Relaxed structures: Fm-3m Ag(110) on Pmn21 Te2SO7(110)

9 cells of Ag(110) on 2 of Te2SO7(110), with [3-3-2] along [001]; the film is strained by +1.9% and −4.5% in the plane and +1.8% along its normal. The learned potential PET-MAD placed the film on the substrate, for up to three pairs of terminations. DFT then relaxed up to 6 Å on each side of the interface, with the rest of the substrate held and the rest of the film rigid, and the same atoms of each slab alone.

The interface (Ag72O112S16Te32), relaxed in r2SCAN+rVV10:
232
Lattice="-9.1958 0 0 -4.5979 -11.2205 0 0 0 48" pbc="T T F"
O -11.881 -7.364 7.355
O -7.284 -7.364 7.355
O -8.912 -9.984 7.726
O -4.314 -9.984 7.726
O -5.782 -0.673 7.998
O -1.184 -0.673 7.998
Te -8.836 -7.47 8.226
Te -4.238 -7.47 8.226
S -9.544 -10.87 8.681
S -4.947 -10.87 8.681
O -8.715 -5.572 8.86
O -4.117 -5.572 8.86
O -9.919 -3.221 9.063
O -5.321 -3.221 9.063
Te -6.987 -2.288 9.095
Te -2.389 -2.288 9.095
O -8.535 -0.36 9.512
O -3.937 -0.36 9.512
O -10.407 -10.054 9.598
O -5.809 -10.054 9.598
O -8.154 -8.132 10.118
O -3.557 -8.132 10.118
O -10.795 -6.709 10.236
O -6.197 -6.709 10.236
Te -9.289 -4.602 10.393
Te -4.691 -4.602 10.393
O -7.615 -3.673 10.392
O -3.017 -3.673 10.392
O -6.429 -1.368 10.684
O -1.831 -1.368 10.684
S -11.875 -7.261 11.039
S -7.277 -7.261 11.039
Te -11.52 -10.831 11.372
Te -6.922 -10.831 11.372
O -8.122 -6.181 11.612
O -3.525 -6.181 11.612
O -11.424 -8.142 12.111
O -6.826 -8.142 12.111
O -9.798 -10.779 12.191
O -5.2 -10.779 12.191
O -9.06 -3.217 12.991
O -4.462 -3.217 12.991
O -7.493 -0.608 13.053
O -2.895 -0.608 13.053
O -10.393 -5.15 13.476
O -5.795 -5.15 13.476
Te -9.213 -0.535 13.854
Te -4.615 -0.535 13.854
S -9.557 -4.064 14.069
S -4.959 -4.064 14.069
O -8.778 -9.988 14.468
O -4.18 -9.988 14.468
Te -11.512 -6.754 14.63
Te -6.914 -6.754 14.63
O -9.792 -7.55 14.749
O -5.194 -7.55 14.749
O -8.473 -4.679 14.852
O -3.876 -4.679 14.852
O -10.393 -3.231 14.984
O -5.795 -3.231 14.984
O -8.094 -1.275 15.686
O -3.496 -1.275 15.686
O -10.772 -11.048 15.818
O -6.175 -11.048 15.818
O -12.091 -8.177 15.921
O -7.493 -8.177 15.921
Te -9.213 -8.973 16.04
Te -4.615 -8.973 16.04
O -11.077 -5.739 16.201
O -6.479 -5.739 16.201
S -7.258 -0.442 16.601
S -2.66 -0.442 16.601
Te -6.914 -3.972 16.815
Te -2.316 -3.972 16.815
O -12.692 -10.577 17.193
O -8.094 -10.577 17.193
O -9.792 -3.899 17.616
O -5.194 -3.899 17.616
O -6.761 -1.289 17.679
O -2.163 -1.289 17.679
O -9.06 -7.498 18.441
O -4.462 -7.498 18.441
O -7.493 -4.889 18.504
O -2.895 -4.889 18.504
O -10.393 -9.431 18.927
O -5.795 -9.431 18.927
Te -9.213 -4.816 19.305
Te -4.615 -4.816 19.305
S -9.557 -8.345 19.519
S -4.959 -8.345 19.519
O -8.778 -3.048 19.919
O -4.18 -3.048 19.919
Te -11.512 -11.035 20.08
Te -6.914 -11.035 20.08
O -5.194 -0.61 20.199
O -0.596 -0.61 20.199
O -8.473 -8.96 20.302
O -3.876 -8.96 20.302
O -10.393 -7.512 20.434
O -5.795 -7.512 20.434
O -8.094 -5.556 21.137
O -3.496 -5.556 21.137
O -10.772 -4.108 21.268
O -6.175 -4.108 21.268
O -7.493 -1.238 21.371
O -2.895 -1.238 21.371
Te -9.213 -2.033 21.49
Te -4.615 -2.033 21.49
O -11.077 -10.02 21.652
O -6.479 -10.02 21.652
S -7.258 -4.723 22.051
S -2.66 -4.723 22.051
Te -11.512 -8.252 22.266
Te -6.914 -8.252 22.266
O -8.094 -3.637 22.644
O -3.496 -3.637 22.644
O -9.792 -8.18 23.067
O -5.194 -8.18 23.067
O -11.359 -5.57 23.13
O -6.761 -5.57 23.13
O -9.005 -0.704 23.595
O -7.495 -9.181 23.971
O -12.08 -9.107 24.017
O -4.317 -0.7 24.191
O -1.357 -2.406 24.352
Te -9.226 -9.137 24.746
O -5.841 -2.485 24.655
Te -4.63 -9.032 24.78
S -9.626 -1.305 24.785
S -4.94 -1.433 25.291
O -8.819 -7.363 25.401
O -4.243 -7.236 25.413
O -9.91 -4.957 25.633
Te -7.056 -3.997 25.598
Te -2.404 -3.99 25.632
O -8.584 -1.968 25.632
O -1.12 -0.289 25.559
O -5.318 -4.795 25.839
O -3.95 -2.148 26.148
O -5.736 -0.538 26.142
O -8.109 -9.876 26.635
O -12.8 -9.738 26.684
O -6.245 -8.335 26.715
O -10.817 -8.366 26.766
Te -9.318 -6.311 26.922
O -7.612 -5.514 26.901
Te -4.727 -6.256 27.006
O -3.031 -5.421 26.967
O -1.775 -3.198 27.255
O -6.943 -3.059 27.278
S -7.271 -9.029 27.516
S -11.901 -8.946 27.579
Te -7.538 -1.256 27.767
Te -2.03 -1.395 28.009
O -8.133 -7.983 28.173
O -3.492 -7.852 28.225
O -6.673 -9.867 28.566
O -11.382 -9.845 28.622
O -9.341 -1.617 28.618
O -6.742 -1.641 29.395
Ag -6.907 -4.004 30.408
Ag -8.512 -7.785 30.536
Ag -11.053 -6.51 30.495
Ag -4.386 -5.252 30.483
Ag -12.582 -10.236 30.648
Ag -5.913 -8.998 30.605
Ag -9.495 -2.884 30.579
Ag -2.882 -1.663 30.568
Ag -5.365 -0.282 30.601
Ag -3.885 -7.722 31.941
Ag -6.434 -6.475 31.853
Ag -8.974 -5.297 31.854
Ag -7.974 -10.286 31.965
Ag -10.512 -8.998 31.98
Ag -2.358 -4.1 31.951
Ag -4.921 -2.84 31.984
Ag -7.487 -1.551 32.002
Ag -0.838 -0.309 31.967
Ag -12.573 -10.261 33.438
Ag -5.932 -9 33.414
Ag -8.456 -7.748 33.398
Ag -11.027 -6.532 33.427
Ag -4.41 -5.298 33.44
Ag -6.982 -4.056 33.398
Ag -9.532 -2.818 33.421
Ag -2.88 -1.561 33.414
Ag -5.43 -0.303 33.433
Ag -7.976 -10.268 34.903
Ag -10.522 -9.018 34.905
Ag -3.892 -7.776 34.901
Ag -6.449 -6.524 34.891
Ag -9.002 -5.288 34.891
Ag -2.365 -4.046 34.903
Ag -4.924 -2.799 34.903
Ag -7.478 -1.556 34.902
Ag -0.836 -0.301 34.903
Ag -12.579 -10.274 36.354
Ag -5.938 -9.027 36.354
Ag -8.492 -7.781 36.354
Ag -11.047 -6.534 36.354
Ag -4.405 -5.287 36.354
Ag -6.96 -4.04 36.354
Ag -9.514 -2.794 36.354
Ag -2.873 -1.547 36.354
Ag -5.427 -0.3 36.354
Ag -7.976 -10.281 37.81
Ag -10.53 -9.034 37.81
Ag -3.889 -7.788 37.81
Ag -6.443 -6.541 37.81
Ag -8.998 -5.294 37.81
Ag -2.356 -4.048 37.81
Ag -4.911 -2.801 37.81
Ag -7.465 -1.554 37.81
Ag -0.824 -0.307 37.81
Ag -12.578 -10.278 39.32
Ag -5.937 -9.032 39.32
Ag -8.491 -7.785 39.32
Ag -11.046 -6.538 39.32
Ag -4.404 -5.291 39.32
Ag -6.959 -4.045 39.32
Ag -9.513 -2.798 39.32
Ag -2.872 -1.551 39.32
Ag -5.426 -0.304 39.32
Ag -7.982 -10.279 40.691
Ag -10.536 -9.032 40.691
Ag -3.894 -7.785 40.691
Ag -6.449 -6.538 40.691
Ag -9.003 -5.292 40.691
Ag -2.362 -4.045 40.691
Ag -4.916 -2.798 40.691
Ag -7.471 -1.552 40.691
Ag -0.829 -0.305 40.691

The strained slab of Fm-3m Ag(110) alone (Ag72), relaxed in r2SCAN+rVV10:
72
Lattice="-9.1958 0 0 -4.5979 -11.2205 0 0 0 24" pbc="T T F"
Ag -12.619 -10.288 6.955
Ag -5.978 -9.042 6.955
Ag -8.531 -7.792 6.955
Ag -11.085 -6.544 6.954
Ag -4.444 -5.299 6.955
Ag -6.999 -4.054 6.955
Ag -9.552 -2.805 6.955
Ag -2.911 -1.558 6.955
Ag -5.466 -0.312 6.955
Ag -8.021 -10.286 8.305
Ag -10.575 -9.039 8.302
Ag -3.933 -7.793 8.301
Ag -6.487 -6.547 8.305
Ag -9.042 -5.3 8.305
Ag -2.4 -4.052 8.304
Ag -4.955 -2.806 8.303
Ag -7.508 -1.56 8.305
Ag -0.868 -0.313 8.306
Ag -12.617 -10.286 9.82
Ag -5.976 -9.04 9.82
Ag -8.531 -7.794 9.82
Ag -11.086 -6.547 9.82
Ag -4.443 -5.3 9.821
Ag -6.997 -4.053 9.821
Ag -9.552 -2.807 9.821
Ag -2.911 -1.56 9.821
Ag -5.466 -0.312 9.822
Ag -8.02 -10.286 11.277
Ag -10.574 -9.039 11.277
Ag -3.933 -7.793 11.276
Ag -6.487 -6.547 11.277
Ag -9.042 -5.3 11.277
Ag -2.4 -4.053 11.277
Ag -4.955 -2.806 11.277
Ag -7.509 -1.559 11.277
Ag -0.868 -0.312 11.277
Ag -12.618 -10.287 12.74
Ag -5.976 -9.04 12.74
Ag -8.531 -7.793 12.74
Ag -11.085 -6.546 12.74
Ag -4.444 -5.3 12.74
Ag -6.998 -4.053 12.74
Ag -9.552 -2.806 12.74
Ag -2.911 -1.56 12.74
Ag -5.465 -0.313 12.74
Ag -8.014 -10.294 14.196
Ag -10.569 -9.047 14.196
Ag -3.927 -7.8 14.196
Ag -6.482 -6.553 14.196
Ag -9.036 -5.307 14.196
Ag -2.395 -4.06 14.196
Ag -4.949 -2.813 14.196
Ag -7.503 -1.567 14.196
Ag -0.862 -0.32 14.196
Ag -12.616 -10.291 15.706
Ag -5.975 -9.044 15.706
Ag -8.529 -7.797 15.706
Ag -11.084 -6.551 15.706
Ag -4.442 -5.304 15.706
Ag -6.997 -4.057 15.706
Ag -9.551 -2.81 15.706
Ag -2.91 -1.564 15.706
Ag -5.464 -0.317 15.706
Ag -8.02 -10.291 17.076
Ag -10.574 -9.044 17.076
Ag -3.933 -7.798 17.076
Ag -6.487 -6.551 17.076
Ag -9.042 -5.304 17.076
Ag -2.4 -4.058 17.076
Ag -4.955 -2.811 17.076
Ag -7.509 -1.564 17.076
Ag -0.868 -0.317 17.076
